Relaxed structures from a DFT study of Cl at the Σ3 (110) twist grain boundary in bcc Mo

They can include metastable forms and reference structures, such as a clean host or a free molecule. Learned potentials proposed many of the starting structures, and made any amorphous part.

A slab (ClMo155), relaxed in r2SCAN with the first 24 atoms held:
156
Lattice="7.7178 5.4573 0 -7.7178 5.4573 0 0 0 39.62" pbc="T T F"
Mo 1.286 2.173 17.513
Mo -3.873 4.019 17.513
Mo 3.845 4.019 17.513
Mo -6.432 4.901 17.513
Mo 1.286 4.902 17.513
Mo -3.873 6.747 17.513
Mo 3.845 6.748 17.513
Mo 1.286 7.63 17.513
Mo -1.294 3.096 17.575
Mo -1.294 5.824 17.575
Mo 6.424 5.825 17.575
Mo -1.294 8.553 17.575
Mo 2.565 3.096 19.814
Mo -5.153 5.824 19.814
Mo 2.565 5.825 19.814
Mo 2.565 8.553 19.814
Mo -0.017 2.171 19.882
Mo -2.57 4.021 19.882
Mo 5.148 4.021 19.882
Mo -0.017 4.9 19.882
Mo -2.57 6.75 19.882
Mo 5.148 6.75 19.882
Mo -0.017 7.628 19.882
Mo -0.017 10.357 19.882
Mo -0.008 1.278 6.5
Mo -2.58 2.184 6.5
Mo 2.565 3.096 6.501
Mo -0.008 4.007 6.5
Mo -2.58 4.913 6.5
Mo 5.138 4.913 6.5
Mo -5.153 5.824 6.501
Mo 2.565 5.824 6.501
Mo -0.008 6.735 6.5
Mo -2.58 7.642 6.5
Mo 2.565 8.553 6.501
Mo -0.008 9.464 6.5
Mo 1.279 2.186 8.619
Mo -1.294 3.096 8.621
Mo -3.866 4.005 8.619
Mo 3.852 4.005 8.619
Mo -6.439 4.915 8.619
Mo 1.279 4.915 8.619
Mo -1.294 5.824 8.621
Mo 6.424 5.824 8.621
Mo -3.866 6.734 8.619
Mo 3.852 6.734 8.619
Mo 1.279 7.643 8.619
Mo -1.294 8.553 8.621
Mo -0.009 1.276 10.858
Mo -2.579 2.186 10.858
Mo 2.565 3.096 10.859
Mo -0.009 4.005 10.858
Mo -2.579 4.915 10.858
Mo 5.139 4.915 10.858
Mo -5.153 5.824 10.859
Mo 2.565 5.824 10.859
Mo -0.009 6.734 10.858
Mo -2.579 7.644 10.858
Mo 2.565 8.553 10.859
Mo -0.009 9.462 10.858
Mo 1.277 2.183 13.091
Mo -1.294 3.096 13.097
Mo -3.865 4.008 13.091
Mo 3.853 4.008 13.091
Mo -6.441 4.912 13.09
Mo 1.277 4.912 13.09
Mo -1.294 5.824 13.097
Mo 6.424 5.824 13.097
Mo -3.865 6.737 13.091
Mo 3.853 6.737 13.091
Mo 1.277 7.641 13.091
Mo -1.294 8.553 13.097
Mo -0.009 1.279 15.316
Mo -2.578 2.184 15.316
Mo 2.565 3.096 15.304
Mo -0.009 4.008 15.316
Mo -2.578 4.913 15.316
Mo 5.14 4.912 15.316
Mo -5.153 5.824 15.305
Mo 2.565 5.824 15.305
Mo -0.009 6.737 15.316
Mo -2.579 7.641 15.316
Mo 2.565 8.553 15.305
Mo -0.009 9.465 15.316
Mo 1.282 1.278 22.08
Mo -1.293 3.096 22.093
Mo 1.28 4.006 22.075
Mo -3.869 4.912 22.081
Mo 3.85 4.913 22.08
Mo -1.293 5.825 22.086
Mo 6.424 5.825 22.086
Mo 1.282 6.736 22.081
Mo -3.867 7.642 22.077
Mo 3.849 7.642 22.077
Mo -1.293 8.553 22.092
Mo 1.28 9.465 22.076
Mo -0.006 2.181 24.305
Mo 2.567 3.095 24.302
Mo -2.579 4.01 24.3
Mo 5.138 4.01 24.305
Mo -0.004 4.912 24.31
Mo -5.152 5.823 24.297
Mo 2.565 5.821 24.294
Mo -2.582 6.735 24.309
Mo 5.137 6.736 24.308
Mo -0.004 7.642 24.304
Mo 2.568 8.551 24.302
Mo -0.003 10.369 24.307
Mo 1.28 1.274 26.537
Mo -1.295 3.093 26.538
Mo 1.282 4.002 26.529
Mo -3.87 4.911 26.541
Mo 3.854 4.917 26.539
Mo -1.292 5.825 26.53
Mo 6.426 5.824 26.542
Mo 1.286 6.735 26.54
Mo -3.867 7.643 26.529
Mo 3.849 7.645 26.521
Mo -1.292 8.554 26.537
Mo 1.276 9.466 26.538
Mo 0 2.188 28.762
Mo 2.567 3.089 28.764
Mo -2.575 4.005 28.754
Mo 5.14 3.996 28.758
Mo -0.005 4.909 28.758
Mo -5.149 5.831 28.759
Mo 2.568 5.817 28.753
Mo -2.572 6.738 28.765
Mo 5.148 6.73 28.771
Mo -0.009 7.64 28.763
Mo 2.563 8.55 28.779
Mo -0.002 10.368 28.781
Mo 1.267 1.253 31.036
Mo -1.282 3.091 31.017
Mo 1.289 3.991 30.997
Mo -3.86 4.927 30.996
Mo 3.86 4.911 31.008
Mo -1.291 5.816 30.991
Mo 6.398 5.839 30.975
Mo 1.264 6.715 31.009
Mo -3.855 7.648 30.989
Mo 3.82 7.666 30.979
Mo -1.272 8.574 31.033
Mo 1.274 9.472 31.014
Mo 0.011 2.152 33.119
Mo 2.595 3.107 33.137
Mo -2.534 4.018 33.109
Mo 5.15 3.981 33.125
Mo 0 4.88 33.14
Mo 2.566 5.765 33.107
Mo -5.054 5.858 33.106
Mo -2.581 6.717 33.128
Mo 5.09 6.768 33.12
Mo 0.024 7.582 33.088
Mo 2.612 8.518 33.061
Cl 6.651 5.657 34.649
